Relaxed crystal structures

MgPd14Sn (P4/mmm), relaxed in r2SCAN:
{"group": "P4/mmm", "cell": {"a": 5.576, "c": 7.838}, "sites": [["Mg", "1a", 0, 0, 0], ["Pd", "1b", 0, 0, 0.5], ["Pd", "1d", 0.5, 0.5, 0.5], ["Pd", "2e", 0, 0.5, 0.5], ["Pd", "2f", 0, 0.5, 0], ["Pd", "8r", 0.2493, 0.2493, 0.2498], ["Sn", "1c", 0.5, 0.5, 0]]}

Pd14AgSb (P4/mmm), relaxed in r2SCAN:
{"group": "P4/mmm", "cell": {"a": 5.595, "c": 7.831}, "sites": [["Pd", "1a", 0, 0, 0], ["Pd", "1c", 0.5, 0.5, 0], ["Pd", "2e", 0, 0.5, 0.5], ["Pd", "2f", 0, 0.5, 0], ["Pd", "8r", 0.251, 0.251, 0.2486], ["Ag", "1b", 0, 0, 0.5], ["Sb", "1d", 0.5, 0.5, 0.5]]}

MgPd14Pt (P4/mmm), relaxed in r2SCAN:
{"group": "P4/mmm", "cell": {"a": 5.52, "c": 7.879}, "sites": [["Mg", "1a", 0, 0, 0], ["Pd", "1b", 0, 0, 0.5], ["Pd", "1d", 0.5, 0.5, 0.5], ["Pd", "2e", 0, 0.5, 0.5], ["Pd", "2f", 0, 0.5, 0], ["Pd", "8r", 0.2499, 0.2499, 0.2489], ["Pt", "1c", 0.5, 0.5, 0]]}

Pd14AgSn (P4/mmm), relaxed in r2SCAN:
{"group": "P4/mmm", "cell": {"a": 5.573, "c": 7.883}, "sites": [["Pd", "1a", 0, 0, 0], ["Pd", "1c", 0.5, 0.5, 0], ["Pd", "2e", 0, 0.5, 0.5], ["Pd", "2f", 0, 0.5, 0], ["Pd", "8r", 0.2508, 0.2508, 0.2482], ["Ag", "1b", 0, 0, 0.5], ["Sn", "1d", 0.5, 0.5, 0.5]]}

MgPd14Ga (P4/mmm), relaxed in r2SCAN:
{"group": "P4/mmm", "cell": {"a": 5.539, "c": 7.761}, "sites": [["Mg", "1a", 0, 0, 0], ["Pd", "1b", 0, 0, 0.5], ["Pd", "1d", 0.5, 0.5, 0.5], ["Pd", "2e", 0, 0.5, 0.5], ["Pd", "2f", 0, 0.5, 0], ["Pd", "8r", 0.2518, 0.2518, 0.2454], ["Ga", "1c", 0.5, 0.5, 0]]}

Pd14AgSb (I4/mmm), relaxed in r2SCAN:
{"group": "I4/mmm", "cell": {"a": 7.88, "c": 7.893}, "sites": [["Sb", "2a", 0, 0, 0], ["Ag", "2b", 0, 0, 0.5], ["Pd", "4c", 0, 0.5, 0], ["Pd", "8h", 0.2493, 0.2493, 0], ["Pd", "16n", 0, 0.2512, 0.2488]]}

Pd15Sb (P4/mmm), relaxed in r2SCAN:
{"group": "P4/mmm", "cell": {"a": 5.579, "c": 7.816}, "sites": [["Pd", "1a", 0, 0, 0], ["Pd", "1c", 0.5, 0.5, 0], ["Pd", "2e", 0, 0.5, 0.5], ["Pd", "2f", 0, 0.5, 0], ["Pd", "8r", 0.2499, 0.2499, 0.2497], ["Pd", "1b", 0, 0, 0.5], ["Sb", "1d", 0.5, 0.5, 0.5]]}

Pd14AgSb (P4/mmm), relaxed in BEEF-vdW:
{"group": "P4/mmm", "cell": {"a": 5.713, "c": 7.944}, "sites": [["Pd", "1a", 0, 0, 0], ["Pd", "1c", 0.5, 0.5, 0], ["Pd", "2e", 0, 0.5, 0.5], ["Pd", "2f", 0, 0.5, 0], ["Pd", "8r", 0.2514, 0.2514, 0.2487], ["Ag", "1b", 0, 0, 0.5], ["Sb", "1d", 0.5, 0.5, 0.5]]}
